Relaxed crystal structures

KTi2OTe2 (P4/mmm), relaxed in r2SCAN:
{"group": "P4/mmm", "cell": {"a": 4.134, "c": 8.373}, "sites": [["K", "1a", 0, 0, 0], ["Ti", "2e", 0, 0.5, 0.5], ["Te", "2h", 0.5, 0.5, 0.2598], ["O", "1b", 0, 0, 0.5]]}

KTi2OS2 (P4/mmm), relaxed in r2SCAN:
{"group": "P4/mmm", "cell": {"a": 4.017, "c": 7.098}, "sites": [["K", "1a", 0, 0, 0], ["Ti", "2e", 0, 0.5, 0.5], ["S", "2h", 0.5, 0.5, 0.2714], ["O", "1b", 0, 0, 0.5]]}

Ti2Si2SbTe (P4mm), relaxed in r2SCAN:
{"group": "P4mm", "cell": {"a": 3.637, "c": 8.23}, "sites": [["Si", "2c", 0.5, 0, 0], ["Ti", "1a", 0, 0, 0.2393], ["Ti", "1b", 0.5, 0.5, 0.7601], ["Sb", "1b", 0.5, 0.5, 0.3664], ["Te", "1a", 0, 0, 0.6201]]}

Ti2Ge2SbTe (P4mm), relaxed in r2SCAN:
{"group": "P4mm", "cell": {"a": 3.727, "c": 8.233}, "sites": [["Ge", "2c", 0.5, 0, 0], ["Ti", "1a", 0, 0, 0.2476], ["Ti", "1b", 0.5, 0.5, 0.7533], ["Sb", "1b", 0.5, 0.5, 0.3714], ["Te", "1a", 0, 0, 0.6183]]}

Ti2Ge2AsTe (P4mm), relaxed in r2SCAN:
{"group": "P4mm", "cell": {"a": 3.638, "c": 8.127}, "sites": [["Ge", "2c", 0.5, 0, 0], ["Ti", "1a", 0, 0, 0.2552], ["Ti", "1b", 0.5, 0.5, 0.7479], ["As", "1b", 0.5, 0.5, 0.3619], ["Te", "1a", 0, 0, 0.609]]}

Ti2Ge2SbTe (P4/nmm), relaxed in r2SCAN:
{"group": "P4/nmm", "origin": 1, "cell": {"a": 3.668, "c": 18.019}, "sites": [["Ge", "4f", 0, 0, 0.2287], ["Ti", "2c", 0, 0.5, 0.1166], ["Ti", "2c", 0, 0.5, 0.6573], ["Sb", "2c", 0, 0.5, 0.9471], ["Te", "2c", 0, 0.5, 0.4106]]}

Ti2Ge2SbTe (Pmma), relaxed in r2SCAN:
{"group": "Pmma", "cell": {"a": 5.263, "b": 5.27, "c": 8.25}, "sites": [["Ge", "4g", 0, 0.2496, 0], ["Ti", "2e", 0.25, 0, 0.2458], ["Ti", "2f", 0.25, 0.5, 0.7528], ["Sb", "2e", 0.25, 0, 0.6258], ["Te", "2f", 0.25, 0.5, 0.3761]]}
